Relaxed structures: Fm-3m SrF2(110) on P4/nmm LaOBr(001)

3 cells of SrF2(110) on 4 of LaOBr(001), with [001] along [110]; the film is strained by +1.5% and −4.3% in the plane and +1.5% along its normal. The learned potential PET-MAD placed the film on the substrate, for up to three pairs of terminations. DFT then relaxed up to 6 Å on each side of the interface, with the rest of the substrate held and the rest of the film rigid, and the same atoms of each slab alone.

The interface (24 Br, 54 F, 24 La, 24 O and 27 Sr atoms), relaxed in r2SCAN+rVV10:
153
Lattice="4.1433 4.1433 0 -8.2866 8.2866 0 0 0 53.76" pbc="T T F"
Br -2.073 4.146 6.976
Br 2.07 4.146 6.976
Br -6.216 8.29 6.976
Br -2.073 8.29 6.976
La 0.003 2.072 8.565
La -4.14 6.215 8.565
La 0.003 6.215 8.565
La -4.14 10.358 8.565
O -2.067 2.072 9.759
O -4.136 4.145 9.761
O 0.007 4.145 9.761
O -6.21 6.216 9.759
O -2.067 6.216 9.759
O -8.28 8.289 9.761
O -4.136 8.289 9.761
O -6.21 10.359 9.759
La -2.071 4.146 10.962
La 2.073 4.146 10.962
La -6.214 8.289 10.962
La -2.071 8.289 10.962
Br 0 2.072 12.454
Br -4.143 6.215 12.454
Br 0 6.215 12.454
Br -4.143 10.358 12.454
Br -2.072 4.143 14.479
Br 2.072 4.143 14.479
Br -6.215 8.287 14.479
Br -2.072 8.287 14.479
La 0 2.072 15.972
La -4.143 6.215 15.972
La 0 6.215 15.972
La -4.143 10.358 15.972
O 0 0 17.167
O -2.072 2.072 17.167
O 2.072 2.072 17.167
O -4.143 4.143 17.167
O 0 4.143 17.167
O -6.215 6.215 17.167
O -2.072 6.215 17.167
O -4.143 8.287 17.167
La -2.072 4.143 18.361
La 2.072 4.143 18.361
La -6.215 8.287 18.361
La -2.072 8.287 18.361
Br 0 2.072 19.855
Br -4.143 6.215 19.855
Br 0 6.215 19.855
Br -4.143 10.358 19.855
Br -2.072 4.143 21.88
Br 2.072 4.143 21.88
Br -6.215 8.287 21.88
Br -2.072 8.287 21.88
La 0.003 2.068 23.373
La -4.145 6.217 23.373
La 0 6.217 23.373
La -4.14 10.357 23.373
O 0 0.001 24.57
O -2.07 2.072 24.577
O 2.072 2.073 24.556
O -4.139 4.142 24.572
O 0.001 4.144 24.563
O -6.213 6.214 24.562
O -2.069 6.213 24.559
O -4.141 8.286 24.55
La -2.07 4.148 25.752
La 2.075 4.138 25.753
La -6.209 8.285 25.765
La -2.075 8.289 25.761
Br 0.05 2.077 27.322
Br -0.035 6.202 27.321
Br -4.141 6.265 27.306
Br -4.147 10.316 27.299
F -1.643 7.893 30.146
F -6.423 8.571 30.128
F 1.158 5.058 30.237
F -0.918 3.123 30.269
Sr 1.466 2.675 30.401
Sr -1.23 5.502 30.411
F -3.598 5.851 30.355
Sr -4.033 8.225 30.383
F -4.453 10.595 30.372
F 0.483 1.667 32.33
Sr -1.953 2.015 32.25
Sr -4.709 4.788 32.254
F -0.243 6.504 32.333
F -5.061 7.236 32.329
Sr -7.49 7.527 32.256
F -2.997 9.219 32.333
F 2.486 3.719 32.353
F -2.258 4.458 32.359
Sr 1.498 2.706 34.407
F -0.941 3.017 34.37
F 1.174 5.154 34.371
Sr -1.265 5.467 34.409
F -3.714 5.79 34.365
F -1.581 7.909 34.373
Sr -4.027 8.229 34.402
F -6.472 8.549 34.373
F -4.341 10.671 34.364
F 0.486 1.695 36.446
Sr -1.955 2.014 36.446
F 2.51 3.716 36.446
F -2.276 4.457 36.446
Sr -4.717 4.776 36.446
F -0.252 6.478 36.446
F -5.038 7.219 36.446
Sr -7.479 7.538 36.446
F -3.015 9.241 36.446
Sr 1.498 2.705 38.518
F -0.943 3.026 38.518
F 1.177 5.147 38.518
Sr -1.265 5.467 38.518
F -3.705 5.788 38.518
F -1.585 7.91 38.518
Sr -4.027 8.229 38.518
F -6.467 8.55 38.518
F -4.348 10.672 38.518
F 0.486 1.695 40.59
Sr -1.955 2.014 40.59
F 2.51 3.716 40.59
F -2.276 4.457 40.59
Sr -4.717 4.776 40.59
F -0.252 6.478 40.59
F -5.038 7.219 40.59
Sr -7.479 7.538 40.59
F -3.015 9.241 40.59
Sr 1.497 2.706 42.638
Sr -1.265 5.468 42.638
Sr -4.027 8.23 42.638
F -0.945 3.023 42.673
F 1.182 5.152 42.672
F -3.708 5.785 42.673
F -1.58 7.914 42.672
F -6.47 8.547 42.673
F -4.342 10.677 42.672
F 0.487 1.692 44.703
F 2.511 3.716 44.7
F -2.275 4.455 44.703
F -0.251 6.478 44.7
F -5.037 7.217 44.703
F -3.013 9.24 44.7
Sr -1.955 2.013 44.799
Sr -4.717 4.775 44.799
Sr -7.479 7.537 44.799
Sr 1.5 2.704 46.645
Sr -1.262 5.466 46.645
Sr -4.024 8.228 46.645
F -0.874 3.091 46.8
F 1.115 5.082 46.792
F -3.636 5.853 46.8
F -1.647 7.844 46.792
F -6.398 8.616 46.8
F -4.41 10.606 46.792

The strained slab of Fm-3m SrF2(110) alone (54 F and 27 Sr atoms), relaxed in r2SCAN+rVV10:
81
Lattice="4.1433 4.1433 0 -8.2866 8.2866 0 0 0 30.24" pbc="T T F"
F -0.872 3.093 6.839
F 1.116 5.083 6.843
F -3.634 5.856 6.839
F -1.647 7.845 6.843
F -6.396 8.618 6.839
F -4.409 10.607 6.843
Sr 1.502 2.707 6.994
Sr -1.26 5.469 6.994
Sr -4.022 8.231 6.994
Sr -1.952 2.017 8.836
Sr -4.715 4.779 8.836
Sr -7.477 7.541 8.836
F 0.489 1.696 8.934
F 2.514 3.72 8.935
F -2.273 4.458 8.934
F -0.248 6.482 8.935
F -5.035 7.22 8.934
F -3.01 9.245 8.935
Sr 1.499 2.707 10.999
F -0.944 3.025 10.967
F 1.183 5.154 10.968
Sr -1.263 5.47 10.999
F -3.707 5.787 10.967
F -1.579 7.916 10.968
Sr -4.025 8.232 10.999
F -6.469 8.549 10.967
F -4.341 10.678 10.968
F 0.487 1.697 13.048
Sr -1.954 2.016 13.048
F 2.511 3.718 13.048
F -2.275 4.459 13.048
Sr -4.716 4.778 13.048
F -0.251 6.481 13.048
F -5.037 7.221 13.048
Sr -7.478 7.541 13.048
F -3.013 9.243 13.048
Sr 1.499 2.707 15.12
F -0.942 3.028 15.12
F 1.178 5.15 15.12
Sr -1.263 5.469 15.12
F -3.704 5.79 15.12
F -1.584 7.912 15.12
Sr -4.025 8.231 15.12
F -6.466 8.552 15.12
F -4.346 10.674 15.12
F 0.487 1.697 17.192
Sr -1.954 2.016 17.192
F 2.511 3.718 17.192
F -2.275 4.459 17.192
Sr -4.716 4.778 17.192
F -0.251 6.481 17.192
F -5.037 7.221 17.192
Sr -7.478 7.541 17.192
F -3.013 9.243 17.192
Sr 1.499 2.708 19.24
Sr -1.264 5.47 19.24
Sr -4.026 8.232 19.24
F -0.944 3.025 19.275
F 1.184 5.154 19.274
F -3.706 5.787 19.275
F -1.579 7.916 19.274
F -6.468 8.55 19.275
F -4.341 10.679 19.274
F 0.489 1.695 21.304
F 2.513 3.718 21.302
F -2.273 4.457 21.304
F -0.25 6.48 21.302
F -5.036 7.219 21.304
F -3.012 9.242 21.302
Sr -1.953 2.015 21.401
Sr -4.715 4.777 21.401
Sr -7.478 7.54 21.401
Sr 1.501 2.706 23.247
Sr -1.261 5.468 23.247
Sr -4.023 8.23 23.247
F -0.872 3.093 23.402
F 1.116 5.084 23.394
F -3.635 5.856 23.402
F -1.646 7.846 23.394
F -6.397 8.618 23.402
F -4.408 10.608 23.394
